Relaxed surfaces of NiSi2 (Fm-3m)

Miller indices refer to the conventional cell with roughly a = 5.4 Å. A slab's termination, or an adsorbate's site, needn't be the most stable one. Unless it was free, the lattice is the bulk crystal's, which may come from another functional.

A (111) slab (5 Ni and 10 Si atoms), relaxed in PBEsol:
15
Lattice="3.8105 0 0 -1.9052 3.3 0 0 0 27.9806" pbc="T T F"
Si 1.905 1.1 7.1
Ni 0 0 7.8
Si 0 2.2 8.511
Si 0 0 10.091
Ni 0 2.2 10.869
Si 1.905 1.1 11.66
Si 0 2.2 13.201
Ni 1.905 1.1 13.99
Si 0 0 14.78
Si 1.905 1.1 16.32
Ni 0 0 17.111
Si 0 2.2 17.89
Si 0 0 19.469
Ni 0 2.2 20.18
Si 1.905 1.1 20.88

A (110) slab (8 Ni and 16 Si atoms), relaxed in PBEsol:
24
Lattice="3.8105 0 0 0 5.3888 0 0 0 27.3167" pbc="T T F"
Ni 0 0 7.04
Si 1.905 1.423 6.98
Si 1.905 3.965 6.98
Si 0 1.351 8.84
Si 0 4.038 8.84
Ni 1.905 2.694 9.013
Ni 0 0 10.771
Si 1.905 1.339 10.829
Si 1.905 4.05 10.829
Si 0 1.349 12.682
Si 0 4.04 12.682
Ni 1.905 2.694 12.751
Ni 0 0 14.565
Si 1.905 1.346 14.634
Si 1.905 4.043 14.634
Si 0 1.356 16.488
Ni 1.905 2.694 16.545
Si 0 4.033 16.488
Ni 0 0 18.304
Si 1.905 1.344 18.476
Si 1.905 4.045 18.476
Si 0 1.271 20.337
Ni 1.905 2.694 20.277
Si 0 4.118 20.337

A (331) slab (10 Ni and 20 Si atoms), relaxed in PBEsol:
30
Lattice="3.8105 0 0 1.9052 8.3047 0 0 0 25.7247" pbc="T T F"
Si 1.905 1.192 7.108
Ni 1.905 8.223 7.447
Si 3.81 6.908 7.648
Si 3.81 4.475 8.168
Ni 1.904 3.122 8.478
Si 3.81 1.789 8.763
Si 1.905 7.393 9.498
Ni 3.81 6.111 9.919
Si 1.904 4.786 10.047
Si 1.904 2.221 10.617
Ni 3.809 0.915 10.977
Si 3.81 7.911 11.327
Si 3.81 5.225 11.994
Ni 1.905 3.898 12.235
Si 3.811 2.604 12.572
Si 3.81 0.018 13.153
Ni 3.811 7.03 13.49
Si 1.905 5.702 13.73
Si 1.906 3.016 14.397
Ni 3.812 1.707 14.747
Si 1.906 0.401 15.108
Si 3.812 6.142 15.677
Ni 1.906 4.816 15.806
Si 3.811 3.534 16.226
Si 3.811 0.834 16.962
Ni 3.811 7.806 17.246
Si 1.906 6.452 17.557
Si 1.906 4.02 18.077
Ni 3.811 2.704 18.278
Si 1.905 1.431 18.616

A (311) slab (10 Ni and 20 Si atoms), relaxed in PBEsol:
30
Lattice="3.8105 0 0 -1.9052 6.319 0 0 0 29.4155" pbc="T T F"
Si 1.905 1.566 7.104
Ni 0 5.578 7.552
Si 0 3.221 7.683
Si 1.905 5.016 8.581
Ni 1.905 2.738 9.159
Si 1.905 0.447 9.446
Si 0 2.193 10.281
Ni 1.905 6.208 10.693
Si 1.905 3.932 11.072
Si 0 5.675 11.883
Ni 0 3.387 12.316
Si 0 1.095 12.671
Si 1.905 2.844 13.512
Ni 1.905 0.548 13.9
Si 0 4.582 14.301
Si 0 0.013 15.114
Ni 1.905 4.048 15.516
Si 1.905 1.752 15.904
Si 0 3.501 16.744
Ni 0 1.208 17.1
Si 1.905 5.24 17.533
Si 1.905 0.663 18.343
Ni 0 4.706 18.722
Si 0 2.403 19.135
Si 1.905 4.149 19.969
Ni 1.905 1.858 20.256
Si 0 5.898 20.835
Si 0 1.375 21.733
Ni 1.905 5.336 21.864
Si 1.905 3.03 22.312
